Relaxed surfaces of TaAu2 (Cmcm)

Miller indices refer to the conventional cell with roughly a = 8.8 Å, b = 5.0 Å, c = 4.8 Å. A slab's termination, or an adsorbate's site, needn't be the most stable one. Unless it was free, the lattice is the bulk crystal's, which may come from another functional.

A (001) slab (12 Au and 6 Ta atoms), relaxed in r2SCAN:
18
Lattice="4.9579 0 0 2.4119 4.3317 0 0 0 26.9341" pbc="T T F"
Au 2.098 2.043 7.337
Au 4.564 3.493 7.337
Ta 4.646 0.531 7.604
Ta 2.954 3.408 9.731
Au 3.007 0.501 9.881
Au 5.469 1.948 9.881
Ta 4.534 0.721 12.313
Au 2.022 2.215 12.251
Au 4.451 3.643 12.251
Ta 2.836 3.61 14.621
Au 2.919 0.689 14.683
Au 5.348 2.117 14.683
Au 1.901 2.384 17.053
Au 4.362 3.83 17.053
Ta 4.415 0.923 17.203
Ta 2.724 3.801 19.33
Au 2.806 0.839 19.598
Au 5.272 2.288 19.598

A (010) slab (20 Au and 10 Ta atoms), relaxed in r2SCAN:
30
Lattice="4.8137 0 0 0 8.5485 0 0 0 25.7204" pbc="T T F"
Au 1.203 2.833 7.561
Au 1.203 5.716 7.561
Ta 1.203 0 7.91
Au 3.61 1.418 7.888
Au 3.61 7.13 7.888
Ta 3.61 4.274 8.164
Ta 1.203 4.274 9.999
Au 1.203 1.487 10.144
Au 1.203 7.061 10.144
Ta 3.61 0 10.56
Au 3.61 2.862 10.649
Au 3.61 5.686 10.649
Ta 1.203 0 12.498
Au 1.203 2.876 12.607
Au 1.203 5.673 12.607
Au 3.61 1.399 13.113
Au 3.61 7.15 13.113
Ta 3.61 4.274 13.222
Au 1.203 1.412 15.071
Au 1.203 7.136 15.071
Ta 1.203 4.274 15.16
Au 3.61 2.787 15.577
Au 3.61 5.762 15.577
Ta 3.61 0 15.722
Ta 1.203 0 17.556
Au 1.203 2.856 17.833
Ta 3.61 4.274 17.811
Au 1.203 5.693 17.833
Au 3.61 1.441 18.16
Au 3.61 7.107 18.16
